Relaxed structures from a DFT study of these cases:
- cleavage on the (010) plane of NiSi (Pnma); MnP-type structure, axes b < a < c
- the (010) surface of NiSi (Pnma); MnP-type structure, axes b < a < c, cut between atomic planes 1.67 Å apart, with Ni and Si outermost on both sides

They can include metastable forms, forms that only their symmetry keeps from distorting, and reference structures, such as a clean host or a free molecule. Many lattices were held, and may come from another functional. Learned potentials proposed many of the starting structures, and made any amorphous part.

A slab (20 Ni and 20 Si atoms), relaxed in r2SCAN with the first 12 atoms held:
40
Lattice="5.1095 0 0 0 5.5608 0 0 0 29.2" pbc="T T F"
Si 3.468 0.465 12.944
Si 0.913 2.315 12.944
Ni 2.595 3.83 12.944
Ni 0.04 4.511 12.944
Ni 5.069 1.05 14.618
Ni 2.515 1.731 14.618
Si 4.197 3.246 14.618
Si 1.642 5.096 14.618
Si 3.468 0.465 16.292
Si 0.913 2.315 16.292
Ni 2.595 3.83 16.292
Ni 0.04 4.511 16.292
Si 3.376 0.34 6.373
Ni 0.069 4.567 6.434
Ni 2.546 3.841 6.549
Ni 5.004 1.095 7.95
Si 4.26 3.235 7.905
Ni 2.522 1.717 7.991
Si 1.564 5.157 7.976
Si 3.489 0.462 9.601
Si 0.904 2.32 9.569
Ni 2.595 3.842 9.596
Ni 0.035 4.499 9.676
Ni 5.07 1.055 11.283
Ni 2.507 1.721 11.267
Si 4.183 3.227 11.284
Si 1.649 5.099 11.271
Ni 5.074 1.058 17.943
Ni 2.526 1.729 17.97
Si 4.205 3.265 17.986
Si 1.637 5.093 17.974
Si 3.495 0.453 19.647
Si 0.938 2.352 19.586
Ni 2.621 3.861 19.647
Ni 0.078 4.504 19.678
Ni 5.062 1.121 21.12
Ni 2.52 1.783 21.22
Si 1.696 5.29 21.27
Si 4.202 3.214 21.364
Si 1.299 3.271 22.322

A slab (20 Ni and 20 Si atoms), relaxed in r2SCAN with the first 8 atoms held:
40
Lattice="5.1095 0 0 0 5.5608 0 0 0 27.6" pbc="T T F"
Ni 5.07 1.048 12.945
Ni 2.515 1.729 12.945
Si 4.197 3.244 12.945
Si 1.643 5.094 12.945
Si 3.468 0.464 14.619
Si 0.914 2.314 14.619
Ni 2.596 3.829 14.619
Ni 0.041 4.509 14.619
Si 4.209 3.162 6.298
Si 1.654 5.17 6.298
Ni 5.03 1.049 6.374
Ni 2.476 1.722 6.374
Si 3.473 0.46 7.913
Si 0.918 2.313 7.913
Ni 2.584 3.838 7.914
Ni 0.03 4.495 7.913
Ni 5.067 1.051 9.608
Ni 2.512 1.723 9.608
Si 4.189 3.241 9.581
Si 1.634 5.093 9.581
Si 3.465 0.457 11.271
Si 0.91 2.318 11.271
Ni 2.594 3.832 11.269
Ni 0.039 4.504 11.268
Ni 5.072 1.053 16.295
Ni 2.517 1.726 16.295
Si 4.201 3.24 16.293
Si 1.646 5.1 16.293
Si 3.477 0.464 17.983
Si 0.922 2.316 17.982
Ni 2.599 3.834 17.955
Ni 0.044 4.507 17.955
Ni 2.526 1.719 19.649
Ni 5.081 1.063 19.65
Si 4.193 3.245 19.651
Si 1.638 5.098 19.65
Ni 2.635 3.835 21.19
Ni 0.081 4.509 21.19
Si 3.457 0.387 21.265
Si 0.902 2.395 21.265
